Relaxed surfaces of CdOHF (R3m)

Miller indices refer to the conventional cell with roughly a = 3.5 Å, c = 14.5 Å. A slab's termination, or an adsorbate's site, needn't be the most stable one. Unless it was free, the lattice is the bulk crystal's, which may come from another functional.

A (01-12) slab (6 Cd, 6 F, 6 H and 6 O atoms), relaxed in r2SCAN+rVV10 with the first 8 atoms held:
24
Lattice="3.4944 0 0 0 5.1933 0 0 0 29.3567" pbc="T T F"
O 0 2.94 12.767
H 0 3.842 13.147
Cd 1.747 1.693 13.336
F 0 0.2 13.801
O 1.747 1.765 15.556
H 1.747 2.667 15.936
Cd 0 0.517 16.124
F 1.747 4.217 16.59
O 0 5.086 7.078
H 0 0.823 7.358
Cd 1.747 4.073 7.789
F 0 2.497 8.242
O 1.747 4.057 10.033
H 1.747 4.946 10.436
Cd 0 2.787 10.504
F 1.747 1.315 11.083
O 0 0.571 18.387
H 0 1.496 18.7
Cd 1.747 4.537 18.878
F 0 3.035 19.26
O 1.747 4.426 21.191
Cd 0 3.098 21.516
H 1.747 0.144 21.552
F 1.747 1.795 21.978

A (11-20) slab (7 Cd, 7 F, 7 H and 7 O atoms), relaxed in r2SCAN+rVV10:
28
Lattice="5.1933 0 0 -2.3513 5.5771 0 0 0 24.8632" pbc="T T F"
O -0.161 2.003 7.025
H 0.736 2.379 7.041
Cd 2.702 5.535 7.406
F 2.253 3.483 7.497
Cd -1.155 2.793 8.874
O -0.997 5.003 8.909
H -0.101 5.394 8.971
F 3.699 0.507 9.169
O 0.203 2.277 10.607
H 1.096 2.675 10.612
Cd 0.194 0.05 10.723
F 2.678 3.318 10.735
F 3.901 0.524 12.432
Cd -0.971 2.834 12.432
O -0.876 5.061 12.432
H 0.024 5.448 12.432
Cd 0.194 0.05 14.14
F 2.678 3.318 14.128
O 0.203 2.277 14.256
H 1.096 2.675 14.251
F 3.699 0.507 15.694
H -0.101 5.394 15.892
Cd -1.155 2.793 15.989
O -0.997 5.003 15.954
F 2.253 3.483 17.366
Cd 2.702 5.535 17.458
O -0.161 2.003 17.838
H 0.736 2.379 17.823

A (02-21) slab (7 Cd, 7 F, 7 H and 7 O atoms), relaxed in r2SCAN+rVV10 with the first 9 atoms held:
28
Lattice="3.4944 0 0 -1.7472 9.6239 0 0 0 25.1924" pbc="T T F"
Cd 0 4.365 11.105
O 1.747 0.423 11.704
H 1.747 1.397 11.807
F 1.747 3.07 11.983
Cd 1.747 9.018 12.61
O 0 5.077 13.209
H 0 6.05 13.312
F 0 7.723 13.488
Cd 1.747 4.048 14.115
H 0 5.456 6.22
O 0 4.818 6.934
Cd 1.747 4.399 8.108
O 0 0.405 8.529
H 0 1.374 8.566
F 0 3.19 9.126
Cd 0 9.368 9.59
O 1.747 5.351 10.121
H 1.747 6.326 10.215
F 1.747 7.999 10.53
F 0 2.632 14.713
O 1.747 9.582 14.84
H 0 0.933 14.874
Cd 0 8.46 15.632
F 1.747 7.256 16.333
O 1.747 4.464 16.35
H 1.747 5.433 16.475
Cd 0 3.15 16.917
F 1.747 1.932 17.409

A (10-11) slab (5 Cd, 5 F, 5 H and 5 O atoms), relaxed in r2SCAN+rVV10 with the first 9 atoms held:
20
Lattice="3.4944 0 0 -1.7472 4.8906 0 0 0 28.8387" pbc="T T F"
Cd 1.747 0.652 11.532
F 1.747 4.581 12.765
H 1.747 2.935 13.112
O 1.747 1.977 13.314
Cd 0 1.277 14.493
F 1.747 0.315 15.726
H 0 3.559 16.073
O 0 2.601 16.275
Cd 1.747 1.901 17.454
H 1.747 0.373 6.499
O 0 4.724 7.293
Cd 1.747 4.778 8.578
F 0 3.89 9.886
H 0 2.251 10.099
O 0 1.284 10.259
F 0 0.753 18.469
H 1.747 3.995 19.167
O 1.747 3.042 19.373
Cd 0 2.047 20.408
F 1.747 1.09 21.266
